Relaxed structures: SrMg5P4

In SrMg5P4, every Mg atom was replaced by Zn, Cd or Hg. Each began in the structure of SrMg5P4, and the atoms and the lattice relaxed within its symmetry.

SrMg5P4 (P-3m1), relaxed in PBEsol (GPAW):
{"group": "P-3m1", "cell": {"a": 4.209, "c": 13.66}, "sites": [["Mg", "1b", 0, 0, 0.5], ["Mg", "2d", "1/3", "2/3", 0.197], ["Mg", "2d", "1/3", "2/3", 0.6658], ["P", "2d", "1/3", "2/3", 0.3911], ["P", "2d", "1/3", "2/3", 0.8602], ["Sr", "1a", 0, 0, 0]]}

SrMg5P4 (P-3m1), relaxed in SOGGA (VASP):
{"group": "P-3m1", "cell": {"a": 4.202, "c": 13.593}, "sites": [["Mg", "1b", 0, 0, 0.5], ["Mg", "2d", "1/3", "2/3", 0.1972], ["Mg", "2d", "1/3", "2/3", 0.6655], ["P", "2d", "1/3", "2/3", 0.3921], ["P", "2d", "1/3", "2/3", 0.8605], ["Sr", "1a", 0, 0, 0]]}

SrZn5P4 (P-3m1), unstable to distortion according to a learned potential, relaxed in PBEsol (GPAW):
{"group": "P-3m1", "cell": {"a": 3.949, "c": 13.364}, "sites": [["P", "2d", "1/3", "2/3", 0.3922], ["P", "2d", "1/3", "2/3", 0.8537], ["Sr", "1a", 0, 0, 0], ["Zn", "1b", 0, 0, 0.5], ["Zn", "2d", "1/3", "2/3", 0.2033], ["Zn", "2d", "1/3", "2/3", 0.6686]]}

SrZn5P4 (P-3m1), unstable to distortion according to a learned potential, relaxed in SOGGA (VASP):
{"group": "P-3m1", "cell": {"a": 3.932, "c": 13.281}, "sites": [["P", "2d", "1/3", "2/3", 0.3932], ["P", "2d", "1/3", "2/3", 0.8537], ["Sr", "1a", 0, 0, 0], ["Zn", "1b", 0, 0, 0.5], ["Zn", "2d", "1/3", "2/3", 0.2039], ["Zn", "2d", "1/3", "2/3", 0.6685]]}

SrCd5P4 (P-3m1), unstable to distortion according to a learned potential, relaxed in PBEsol (GPAW):
{"group": "P-3m1", "cell": {"a": 4.249, "c": 13.994}, "sites": [["Cd", "1b", 0, 0, 0.5], ["Cd", "2d", "1/3", "2/3", 0.1931], ["Cd", "2d", "1/3", "2/3", 0.6733], ["P", "2d", "1/3", "2/3", 0.392], ["P", "2d", "1/3", "2/3", 0.8691], ["Sr", "1a", 0, 0, 0]]}

SrCd5P4 (P-3m1), unstable to distortion according to a learned potential, relaxed in SOGGA (VASP):
{"group": "P-3m1", "cell": {"a": 4.24, "c": 13.902}, "sites": [["Cd", "1b", 0, 0, 0.5], ["Cd", "2d", "1/3", "2/3", 0.1931], ["Cd", "2d", "1/3", "2/3", 0.6731], ["P", "2d", "1/3", "2/3", 0.3928], ["P", "2d", "1/3", "2/3", 0.8696], ["Sr", "1a", 0, 0, 0]]}

SrHg5P4 (P-3m1), unstable to distortion according to a learned potential, relaxed in PBEsol (GPAW):
{"group": "P-3m1", "cell": {"a": 4.263, "c": 14.365}, "sites": [["Hg", "1b", 0, 0, 0.5], ["Hg", "2d", "1/3", "2/3", 0.1841], ["Hg", "2d", "1/3", "2/3", 0.6734], ["P", "2d", "1/3", "2/3", 0.3917], ["P", "2d", "1/3", "2/3", 0.873], ["Sr", "1a", 0, 0, 0]]}

SrHg5P4 (P-3m1), unstable to distortion according to a learned potential, relaxed in SOGGA (VASP):
{"group": "P-3m1", "cell": {"a": 4.235, "c": 14.216}, "sites": [["Hg", "1b", 0, 0, 0.5], ["Hg", "2d", "1/3", "2/3", 0.1844], ["Hg", "2d", "1/3", "2/3", 0.673], ["P", "2d", "1/3", "2/3", 0.3931], ["P", "2d", "1/3", "2/3", 0.8723], ["Sr", "1a", 0, 0, 0]]}
